Relaxed structures: P42/mnm IrO2(110) on P63/mmc Tb(0001)

4 cells of IrO2(110) on 7 of Tb(0001), with [001] along [1-100]; the film is strained by +0.7% and −0.3% in the plane and +0.2% along its normal. The learned potential PET-MAD placed the film on the substrate, for up to three pairs of terminations. DFT then relaxed up to 6 Å on each side of the interface, with the rest of the substrate held and the rest of the film rigid, and the same atoms of each slab alone.

The interface (32 Ir, 64 O and 35 Tb atoms), relaxed in r2SCAN+rVV10:
131
Lattice="0 6.298 0 -12.7264 -3.149 0 0 0 38.4" pbc="T T F"
Tb -10.909 -2.112 6.871
Tb -9.09 1.037 6.871
Tb -5.454 1.037 6.871
Tb -1.818 1.037 6.871
Tb -7.272 4.186 6.871
Tb -3.636 4.186 6.871
Tb 0 4.186 6.871
Tb -9.09 -1.053 9.606
Tb -5.454 -1.053 9.606
Tb -10.908 2.096 9.606
Tb -7.272 2.096 9.606
Tb -3.636 2.096 9.606
Tb 0 2.096 9.606
Tb -1.818 5.245 9.606
Tb -10.908 -2.099 12.465
Tb -9.09 1.05 12.465
Tb -5.454 1.05 12.465
Tb -1.818 1.05 12.465
Tb -7.272 4.199 12.465
Tb -3.636 4.199 12.465
Tb 0 4.199 12.465
Tb -3.609 2.017 15.147
Tb -9.155 -0.986 15.246
Tb -7.18 2.162 15.249
Tb -1.737 5.288 15.232
Tb -5.564 -0.99 15.265
Tb -0.032 2.111 15.257
Tb -10.803 2.156 15.251
Tb -3.623 4.203 17.925
Tb -12.71 1.048 18.357
Tb -8.494 1.035 18.537
Tb -5.203 1.034 18.52
Tb -1.772 1.032 18.543
Tb -7.429 4.183 18.517
Tb -11.179 -2.106 18.581
O -3.486 2.526 19.334
O -3.484 -0.468 19.359
O -9.693 -0.603 19.451
O -9.714 2.647 19.457
O -1.481 4.177 20.301
O -11.751 1.025 20.422
Ir -6.615 -0.53 20.634
Ir -6.615 2.589 20.635
Ir -0.242 2.586 20.564
O -5.395 4.178 20.599
Ir -0.24 5.766 20.564
O -5.398 1.03 20.711
O -1.46 1.026 20.741
O -7.815 4.177 20.696
Ir -3.438 4.178 20.726
O -11.736 -2.121 20.78
Ir -9.843 1.026 20.847
O -7.851 1.031 20.78
Ir -3.433 1.029 20.835
Ir -9.751 -2.123 20.887
O -3.392 -0.574 21.987
O -3.393 2.631 21.985
O -9.839 -0.538 22.05
O -9.851 2.589 22.051
O -0.269 2.628 22.741
O -0.27 5.727 22.744
O -6.597 -0.554 22.76
O -6.599 2.612 22.759
O -4.657 1.03 23.947
Ir -0.259 1.028 23.945
O -11.03 -2.12 23.981
O -8.574 -2.121 23.966
Ir -9.804 -0.544 23.986
Ir -3.433 -0.55 23.962
O -11.031 1.028 23.984
O -8.575 1.029 23.981
Ir -6.613 1.029 23.959
O -2.209 1.029 23.952
Ir -9.805 2.6 23.987
Ir -3.432 2.609 23.961
Ir -6.613 4.178 23.962
O -4.656 4.178 23.97
O -2.21 4.179 23.971
Ir -0.259 4.178 23.958
O -6.618 -0.546 25.174
O -6.618 2.603 25.174
O -0.255 2.603 25.174
O -0.255 5.752 25.174
O -9.801 -0.545 25.914
O -3.438 -0.545 25.914
O -9.801 2.604 25.914
O -3.438 2.604 25.914
O -11.759 -2.118 27.141
Ir -9.802 -2.12 27.137
Ir -6.62 -0.543 27.142
O -11.759 1.031 27.141
Ir -9.802 1.029 27.137
O -7.847 1.03 27.149
O -5.396 1.031 27.141
Ir -3.439 1.029 27.137
O -1.484 1.03 27.149
Ir -6.62 2.606 27.142
Ir -0.257 2.606 27.142
O -7.847 4.179 27.149
O -5.396 4.18 27.141
Ir -3.439 4.178 27.137
O -1.484 4.179 27.149
Ir -0.257 5.755 27.142
O -9.817 -0.545 28.338
O -3.454 -0.545 28.338
O -9.817 2.604 28.338
O -3.454 2.604 28.338
O -6.612 -0.541 29.088
O -6.612 2.608 29.088
O -0.249 2.608 29.088
O -0.249 5.757 29.088
Ir -9.795 -0.541 30.256
Ir -3.432 -0.541 30.256
Ir -6.613 1.034 30.342
Ir -0.25 1.034 30.342
Ir -9.795 2.608 30.256
Ir -3.432 2.608 30.256
Ir -6.613 4.183 30.342
Ir -0.25 4.183 30.342
O -11.01 -2.116 30.39
O -8.581 -2.116 30.376
O -11.01 1.033 30.39
O -8.581 1.033 30.376
O -4.646 1.033 30.39
O -2.218 1.033 30.376
O -4.646 4.182 30.39
O -2.218 4.182 30.376
O -6.628 -0.54 31.491
O -6.628 2.609 31.491
O -0.265 2.609 31.491
O -0.265 5.758 31.491

The strained slab of P42/mnm IrO2(110) alone (32 Ir and 64 O atoms), relaxed in r2SCAN+rVV10:
96
Lattice="0 6.298 0 -12.7264 -3.149 0 0 0 25.6" pbc="T T F"
O -9.746 -0.536 6.859
O -3.383 -0.537 6.859
O -9.747 2.613 6.859
O -3.383 2.612 6.859
O -11.707 -2.111 8.01
Ir -9.744 -2.111 8.025
O -11.707 1.038 8.01
Ir -9.744 1.038 8.025
O -7.782 1.038 8.008
O -5.344 1.038 8.01
Ir -3.381 1.038 8.025
O -1.419 1.038 8.008
O -7.782 4.187 8.008
O -5.344 4.187 8.01
Ir -3.381 4.187 8.025
O -1.419 4.187 8.008
Ir -6.562 -0.536 8.106
Ir -6.562 2.613 8.106
Ir -0.199 2.613 8.106
Ir -0.199 5.762 8.106
O -9.746 -0.537 9.259
O -3.383 -0.537 9.259
O -9.746 2.613 9.259
O -3.383 2.612 9.259
O -6.576 -0.537 10.012
O -6.576 2.612 10.012
O -0.213 2.612 10.012
O -0.213 5.761 10.012
O -10.971 -2.111 11.204
Ir -9.75 -0.537 11.205
Ir -3.387 -0.537 11.205
O -10.971 1.038 11.205
O -8.529 1.037 11.209
Ir -6.569 1.037 11.217
O -4.608 1.038 11.205
O -2.166 1.036 11.209
Ir -0.205 1.037 11.217
Ir -9.75 2.612 11.205
Ir -3.387 2.612 11.205
O -8.53 4.185 11.209
Ir -6.569 4.186 11.217
O -4.608 4.187 11.204
O -2.166 4.186 11.21
Ir -0.205 4.186 11.217
O -6.567 -0.537 12.43
O -6.567 2.611 12.43
O -0.204 2.611 12.43
O -0.204 5.76 12.43
O -9.75 -0.537 13.17
O -3.387 -0.537 13.17
O -9.75 2.612 13.17
O -3.387 2.612 13.17
O -11.708 -2.11 14.398
Ir -9.751 -2.112 14.393
Ir -6.569 -0.535 14.398
O -11.708 1.039 14.398
Ir -9.751 1.037 14.393
O -7.796 1.038 14.406
O -5.345 1.039 14.398
Ir -3.388 1.037 14.393
O -1.433 1.038 14.406
Ir -6.569 2.614 14.398
Ir -0.206 2.614 14.398
O -7.796 4.187 14.406
O -5.345 4.188 14.398
Ir -3.388 4.186 14.393
O -1.433 4.187 14.406
Ir -0.206 5.763 14.398
O -9.766 -0.537 15.595
O -3.403 -0.536 15.595
O -9.766 2.612 15.595
O -3.403 2.612 15.595
O -6.561 -0.533 16.344
O -6.561 2.616 16.344
O -0.198 2.616 16.344
O -0.198 5.765 16.344
Ir -9.744 -0.532 17.512
Ir -3.381 -0.532 17.512
Ir -9.744 2.616 17.512
Ir -3.381 2.616 17.512
O -10.959 -2.108 17.646
O -8.53 -2.107 17.632
O -10.959 1.041 17.646
O -8.53 1.042 17.632
Ir -6.562 1.042 17.598
O -4.596 1.041 17.646
O -2.167 1.041 17.632
Ir -0.199 1.042 17.598
Ir -6.562 4.191 17.598
O -4.596 4.19 17.646
O -2.167 4.191 17.632
Ir -0.199 4.191 17.598
O -6.577 -0.532 18.747
O -6.577 2.617 18.747
O -0.214 2.617 18.747
O -0.214 5.766 18.747
